Relaxed structures: V5Pd

Films of V5Pd were cut with (010), (100) or (110) faces. Each has the bulk's composition, and bare surfaces. Indices refer to the conventional cell of the ordered crystal (C2/m). On the cubic axes of the simpler crystal in which V and Pd aren't told apart, (010) is of the type {100}, (100) is of the type {100} and (110) is of the type {310}. The in-plane lattice was held at the bulk's, and all atoms relaxed.

The (010) surface of V5Pd (C2/m), 9.1 Å film, relaxed in r2SCAN:
36
Lattice="9.3957 0.0176 0 -1.8573 5.6386 0 0 0 20.5581" pbc="T T F"
Pd 4.698 0.009 6.412
V 3.769 2.828 6.527
V 7.344 0.79 6.617
V 1.146 1.774 6.621
V 6.393 3.882 6.621
V 0.194 4.867 6.617
Pd -0.929 2.819 7.892
V 2.82 0.967 7.963
V 5.664 1.953 7.957
V 1.875 3.704 7.957
V 4.719 4.689 7.963
V 0 0 8.064
Pd 4.698 0.009 9.522
V 7.477 0.9 9.507
V 0.964 1.851 9.519
V 3.769 2.828 9.452
V 6.574 3.805 9.519
V 0.061 4.756 9.507
V 2.805 0.977 11.039
Pd -0.929 2.819 11.036
V 4.733 4.68 11.039
V 0 0 11.106
V 5.688 1.945 11.051
V 1.851 3.711 11.051
V 3.769 2.828 12.494
V 7.501 0.893 12.602
V 0.95 1.861 12.595
V 6.589 3.795 12.595
V 0.037 4.763 12.602
Pd 4.698 0.009 12.666
V 2.623 1.054 13.937
V 5.821 2.056 13.941
V 1.718 3.6 13.941
V 4.915 4.602 13.937
V 0 0 14.031
Pd -0.929 2.819 14.146

The (010) surface of V5Pd (C2/m), 9.1 Å film, relaxed in PBEsol:
36
Lattice="9.3343 0.0001 0 -1.8556 5.5985 0 0 0 20.5581" pbc="T T F"
Pd 4.667 0 6.455
V 7.308 0.774 6.638
V 1.122 1.733 6.632
V 3.739 2.799 6.561
V 6.356 3.865 6.632
V 0.171 4.825 6.638
Pd -0.928 2.799 7.916
V 2.799 0.958 7.985
V 5.633 1.933 7.969
V 1.845 3.665 7.969
V 4.68 4.64 7.985
V 0 0 8.078
Pd 4.667 0 9.523
V 7.422 0.876 9.512
V 0.954 1.835 9.52
V 3.739 2.799 9.456
V 6.524 3.764 9.52
V 0.057 4.723 9.512
V 2.785 0.965 11.038
V 5.652 1.923 11.047
Pd -0.928 2.799 11.035
V 1.827 3.675 11.047
V 4.694 4.634 11.038
V 0 0 11.102
V 3.739 2.799 12.481
Pd 4.667 0 12.642
V 7.44 0.866 12.589
V 0.941 1.841 12.573
V 6.538 3.758 12.573
V 0.039 4.733 12.589
V 2.617 1.066 13.927
V 5.766 2.026 13.921
V 1.713 3.573 13.921
V 4.862 4.533 13.927
V 0 0 13.997
Pd -0.928 2.799 14.103

The (110) surface of V5Pd (C2/m), 11.4 Å film, relaxed in r2SCAN:
24
Lattice="5.9366 -0.0105 0 -1.4986 4.7194 0 0 0 23.4778" pbc="T T F"
V 4.532 0.975 6.668
V 1.352 1.235 6.733
Pd 1.428 3.84 7.34
V 4.431 3.871 7.484
V -0.066 1.893 8.395
V 3.016 1.862 8.363
V -0.071 4.714 9.343
V 2.981 4.651 9.316
Pd 1.468 2.748 10.348
V 4.435 2.749 10.328
V 3.025 0.782 11.214
V -0.069 0.818 11.252
V 3.017 3.691 12.226
V -0.077 3.728 12.264
V 4.45 1.75 13.149
Pd 1.48 1.762 13.13
V 1.52 4.515 14.135
V 4.405 4.568 14.162
V -0.068 2.648 15.115
V 3.014 2.617 15.083
V 4.454 0.628 15.994
Pd 1.52 0.67 16.137
V 1.596 3.274 16.745
V 4.352 3.524 16.81

The (110) surface of V5Pd (C2/m), 11.4 Å film, relaxed in PBEsol:
24
Lattice="5.898 0 0 -1.4807 4.681 0 0 0 23.4778" pbc="T T F"
V 4.503 0.984 6.698
V 1.345 1.212 6.765
Pd 1.423 3.807 7.369
V 4.409 3.845 7.508
V 3 1.847 8.375
V -0.064 1.881 8.421
V 2.971 4.619 9.325
V 1.413 0 9.358
V 4.41 2.733 10.336
Pd 1.465 2.73 10.357
V 3.008 0.775 11.217
V -0.07 0.812 11.252
V 3.007 3.668 12.225
V -0.071 3.705 12.261
V 4.425 1.748 13.142
Pd 1.472 1.751 13.121
V 1.524 4.48 14.12
V 4.383 4.542 14.153
V -0.063 2.633 15.102
V 3.001 2.599 15.057
V 4.426 0.635 15.97
Pd 1.514 0.674 16.109
V 1.592 3.268 16.713
V 4.331 3.496 16.78
